Relaxed structures from a DFT study of an interstitial N2 molecule in amorphous In-Ga-Zn oxide (In:Ga:Zn = 4:1:1)

They can include metastable forms and reference structures, such as a clean host or a free molecule. Learned potentials proposed many of the starting structures, and made any amorphous part.

A periodic cell (Ga12In48N2O102Zn12), relaxed in r2SCAN:
176
Lattice="13.0452 0 0 0 13.0452 0 0 0 13.0452" pbc="T T T"
O 3.297 8.373 0.214
Ga 2.466 12.691 0.233
O 9.583 2.429 0.288
O 9.83 5.428 0.324
O 5.377 5.958 0.398
In 12.662 11.452 0.387
O 12.336 4.338 0.525
O 7.652 7.987 0.506
O 0.874 9.699 0.463
O 6.992 3.393 0.586
O 0.375 6.856 0.665
O 6.042 9.928 0.744
O 8.557 11.076 0.66
In 6.576 12.065 0.725
O 2.549 1.413 0.813
O 10.973 8.312 1.038
Zn 10.634 0.931 1.177
In 4.091 10.106 1.324
O 12.573 1.657 1.379
In 4.322 4.372 1.408
O 2.26 4.499 1.421
In 11.472 6.221 1.517
O 7.471 0.761 1.64
In 8.756 4.11 1.557
O 4.624 12.164 1.689
Zn 6.491 6.83 1.801
O 1.539 12.166 1.829
In 1.665 8.056 1.891
In 7.971 9.578 1.982
Ga 12.35 3.381 2.164
O 11.952 11.135 2.36
Ga 6.449 2.073 2.489
In 1.367 1.089 2.598
O 4.737 2.686 2.558
O 10.584 3.661 2.611
O 7.917 5.727 2.677
O 2.964 9.526 2.924
O 10.082 0.662 3.018
O 12.839 5.284 3.016
In 11.366 9.099 2.983
Zn 0.929 10.748 2.973
O 5.267 5.458 3.135
Ga 1.623 4.849 3.159
O 2.423 6.595 3.176
O 6.84 8.232 3.234
O 7.018 11.199 3.17
O 7.71 3.236 3.291
O 0.741 2.976 3.35
O 10.72 6.941 3.368
O 0.365 8.861 3.406
O 9.339 9.282 3.553
In 4.539 12.733 3.602
In 8.201 12.896 3.662
O 6.175 0.86 4.012
Ga 6.765 4.761 4.074
In 8.714 7.117 4.07
In 11.384 12.339 4.065
O 0.103 0.393 4.246
O 2.994 0.95 4.234
In 9.664 2.86 4.282
Zn 3.935 2.828 4.503
In 3.966 6.302 4.524
In 6.123 9.71 4.531
O 2.709 4.381 4.662
In 11.834 5.841 4.798
Ga 3.066 9.751 4.804
O 1.551 11.051 4.843
O 4.446 11.065 4.875
Zn 12.872 2.349 5.017
O 11.565 10.342 4.96
O 4.491 8.342 5.11
O 9.527 12.089 5.175
O 8.412 1.444 5.261
O 5.79 3.519 5.266
O 10.085 4.733 5.252
O 7.254 6.04 5.341
O 11.073 2.104 5.607
In 9.543 10.001 5.604
In 1.674 12.987 5.652
In 0.205 9.44 5.809
O 12.159 7.621 5.885
In 6.526 1.613 6.028
O 12.921 4.323 5.96
O 9.224 7.856 5.996
N 1.754 6.655 6.092
O 7.446 10.118 6.06
O 2.243 9.093 6.354
O 0.944 1.724 6.568
O 4.278 5.913 6.606
O 6.073 12.69 6.631
In 9.772 0.794 6.748
In 1.78 3.82 6.729
O 3.633 2.83 6.806
Zn 4.439 11.756 6.842
In 10.961 3.858 7.024
N 1.156 6.492 6.996
O 11.707 12.967 7.096
In 5.307 4.238 7.238
In 7.802 6.871 7.212
In 4.165 7.899 7.272
Ga 7.319 11.487 7.263
O 2.818 12.621 7.427
In 10.837 7.742 7.483
O 10.166 9.848 7.716
O 4.437 10.008 7.671
O 9.359 2.66 7.764
O 6.451 2.566 7.906
O 10.458 5.668 7.948
O 0.085 10.213 7.894
Ga 12.779 1.152 8.043
O 8.617 12.598 7.955
Zn 3.062 1.474 8.175
O 6.075 7.721 8.337
O 12.141 2.829 8.424
O 7.044 5.235 8.399
In 2.392 10.079 8.428
In 11.363 11.417 8.469
O 1.881 4.533 8.85
O 2.729 7.943 8.847
O 8.954 7.714 8.86
O 7.248 10.451 8.885
O 12.329 7.614 9.012
O 1.317 1.437 9.156
In 8.393 3.748 9.181
Ga 8.867 9.488 9.347
Zn 5.52 9.523 9.354
Ga 5.859 1.89 9.545
O 4.143 2.487 9.538
O 5.961 0.079 9.606
In 1.288 6.626 9.679
O 12.193 12.964 9.682
Ga 6.456 6.604 9.816
Zn 12.853 9.379 9.807
In 11.079 6.037 9.903
In 0.312 3.311 10.002
O 9.742 11.091 10.009
In 7.891 12.309 10.006
O 1.338 10.802 10.142
O 3.948 10.284 10.267
In 1.243 12.84 10.396
O 9.939 4.333 10.462
O 5.029 5.544 10.462
In 3.326 4.093 10.569
O 7.039 2.885 10.662
O 12.904 5.273 10.72
O 0.93 8.25 11.035
O 5.817 8.198 11.043
O 8.951 0.613 11.148
Zn 10.976 0.611 11.135
O 7.635 5.954 11.126
In 4.769 12.072 11.075
O 8.577 9.134 11.309
O 3.164 0.338 11.372
O 12.077 2.228 11.441
O 2.556 5.943 11.417
O 10.893 7.266 11.512
O 6.669 11.186 11.574
O 1.615 3.256 11.681
In 2.315 9.663 11.723
O 11.848 10.203 11.671
In 6.309 4.527 11.975
In 4.28 7.029 11.985
In 9.877 10.808 12.125
In 10.806 3.724 12.217
Ga 6.872 9.321 12.166
In 9.014 7.121 12.261
O 4.424 3.566 12.4
O 0.757 12.878 12.401
O 5.816 0.635 12.474
In 7.743 1.667 12.509
In 12.419 8.35 12.52
Zn 4.104 1.689 12.595
Zn 0.594 1.867 12.748
In 1.112 5.097 12.743
O 3.359 11.173 12.733
O 10.945 12.588 12.848

A periodic cell (Ga12In48N2O102Zn12), relaxed in HSE06:
176
Lattice="13.0452 0 0 0 13.0452 0 0 0 13.0452" pbc="T T T"
O 3.305 8.377 0.203
Ga 2.44 12.686 0.222
O 9.588 2.426 0.281
O 9.836 5.428 0.343
O 5.382 5.95 0.402
In 12.656 11.434 0.383
O 7.03 3.408 0.549
O 12.334 4.342 0.532
O 7.678 7.991 0.506
O 0.874 9.694 0.451
O 8.547 11.046 0.631
O 0.39 6.85 0.666
O 6.047 9.921 0.743
In 6.586 12.059 0.728
O 2.54 1.397 0.814
O 11.018 8.295 1.054
Zn 10.628 0.919 1.172
In 4.1 10.102 1.317
O 12.566 1.661 1.371
In 4.33 4.373 1.404
O 2.275 4.511 1.426
In 11.48 6.225 1.521
O 7.469 0.757 1.646
In 8.761 4.106 1.56
O 4.659 12.134 1.714
Zn 6.515 6.833 1.794
O 1.515 12.174 1.819
In 1.661 8.066 1.891
In 7.983 9.578 1.984
Ga 12.333 3.377 2.165
O 11.958 11.12 2.355
Ga 6.461 2.054 2.516
O 4.764 2.696 2.539
In 1.342 1.086 2.587
O 10.566 3.622 2.627
O 7.919 5.722 2.686
O 2.97 9.529 2.912
O 10.082 0.594 3
O 12.829 5.279 3.025
In 11.377 9.092 2.982
Zn 0.927 10.755 2.979
O 5.257 5.463 3.142
Ga 1.615 4.855 3.153
O 2.409 6.605 3.174
O 6.857 8.242 3.24
O 7.057 11.188 3.176
O 0.72 2.967 3.343
O 7.707 3.243 3.291
O 10.718 6.929 3.372
O 0.367 8.863 3.402
O 9.358 9.275 3.544
In 4.531 12.733 3.602
In 8.218 12.884 3.668
O 6.173 0.842 4.019
Ga 6.754 4.769 4.069
In 8.72 7.115 4.072
In 11.382 12.321 4.052
O 0.094 0.383 4.245
O 2.992 0.953 4.208
In 9.642 2.906 4.321
Zn 3.927 2.848 4.471
In 3.952 6.317 4.507
In 6.133 9.719 4.524
O 2.699 4.387 4.644
In 11.837 5.851 4.805
Ga 3.065 9.76 4.794
O 1.561 11.065 4.843
O 4.457 11.065 4.864
Zn 12.856 2.338 5.019
O 11.569 10.341 4.958
O 4.49 8.354 5.105
O 9.534 12.087 5.183
O 8.41 1.45 5.259
O 5.783 3.503 5.252
O 10.104 4.747 5.277
O 7.276 6.024 5.343
O 11.052 2.125 5.614
In 9.547 9.999 5.595
In 1.683 13.005 5.633
In 0.198 9.442 5.811
O 12.148 7.626 5.894
In 6.525 1.602 6.024
O 12.919 4.332 5.97
O 9.211 7.859 5.995
O 7.452 10.135 6.046
N 1.727 6.639 6.092
O 2.226 9.094 6.333
O 0.93 1.722 6.567
O 4.303 5.933 6.573
O 6.074 12.691 6.645
In 1.753 3.816 6.738
In 9.763 0.817 6.756
O 3.604 2.88 6.827
Zn 4.436 11.75 6.844
In 10.97 3.868 7.042
N 1.164 6.502 7.013
O 11.679 12.994 7.121
In 5.298 4.243 7.2
In 7.786 6.881 7.207
In 4.169 7.901 7.258
Ga 7.333 11.498 7.255
O 2.84 12.677 7.378
In 10.827 7.739 7.491
O 10.172 9.855 7.705
O 4.393 10.003 7.685
O 9.356 2.689 7.778
O 6.407 2.57 7.876
O 0.076 10.214 7.896
O 10.486 5.671 7.975
O 8.613 12.617 7.958
Ga 12.778 1.157 8.052
Zn 3.06 1.494 8.18
O 6.062 7.717 8.337
O 12.155 2.838 8.431
O 7.047 5.243 8.395
In 2.367 10.028 8.424
In 11.355 11.424 8.452
O 8.944 7.731 8.83
O 2.722 7.922 8.821
O 1.875 4.533 8.865
O 7.245 10.462 8.874
O 12.321 7.616 9.019
O 1.308 1.424 9.165
In 8.411 3.788 9.196
Ga 8.856 9.494 9.339
Zn 5.513 9.524 9.36
Ga 5.862 1.906 9.531
O 5.967 0.098 9.632
O 4.142 2.485 9.564
In 1.303 6.621 9.702
O 12.196 12.943 9.682
Ga 6.445 6.601 9.818
Zn 12.848 9.373 9.816
In 11.107 6.041 9.918
In 0.316 3.317 10.01
O 9.735 11.089 10.001
In 7.884 12.314 10.005
O 1.363 10.796 10.126
O 3.961 10.281 10.298
In 1.239 12.824 10.39
O 9.949 4.356 10.483
O 5.028 5.541 10.476
O 7.05 2.897 10.638
In 3.326 4.09 10.581
O 12.922 5.279 10.722
O 0.944 8.255 11.036
Zn 10.978 0.604 11.136
O 7.629 5.952 11.123
O 5.822 8.185 11.056
In 4.772 12.073 11.081
O 8.938 0.597 11.162
O 8.578 9.128 11.297
O 3.16 0.314 11.378
O 12.068 2.239 11.435
O 2.568 5.938 11.432
O 10.891 7.254 11.53
O 6.664 11.183 11.567
O 1.608 3.266 11.685
In 2.324 9.669 11.726
O 11.836 10.18 11.681
In 6.309 4.522 11.965
In 4.291 7.023 12.002
In 9.874 10.802 12.106
In 10.804 3.723 12.229
Ga 6.882 9.324 12.165
In 9.01 7.105 12.252
O 4.431 3.559 12.406
O 0.742 12.863 12.386
O 5.829 0.626 12.49
In 7.743 1.669 12.507
In 12.429 8.338 12.521
Zn 4.106 1.678 12.604
Zn 0.581 1.86 12.739
In 1.12 5.093 12.755
O 3.347 11.173 12.753
O 10.947 12.563 12.842
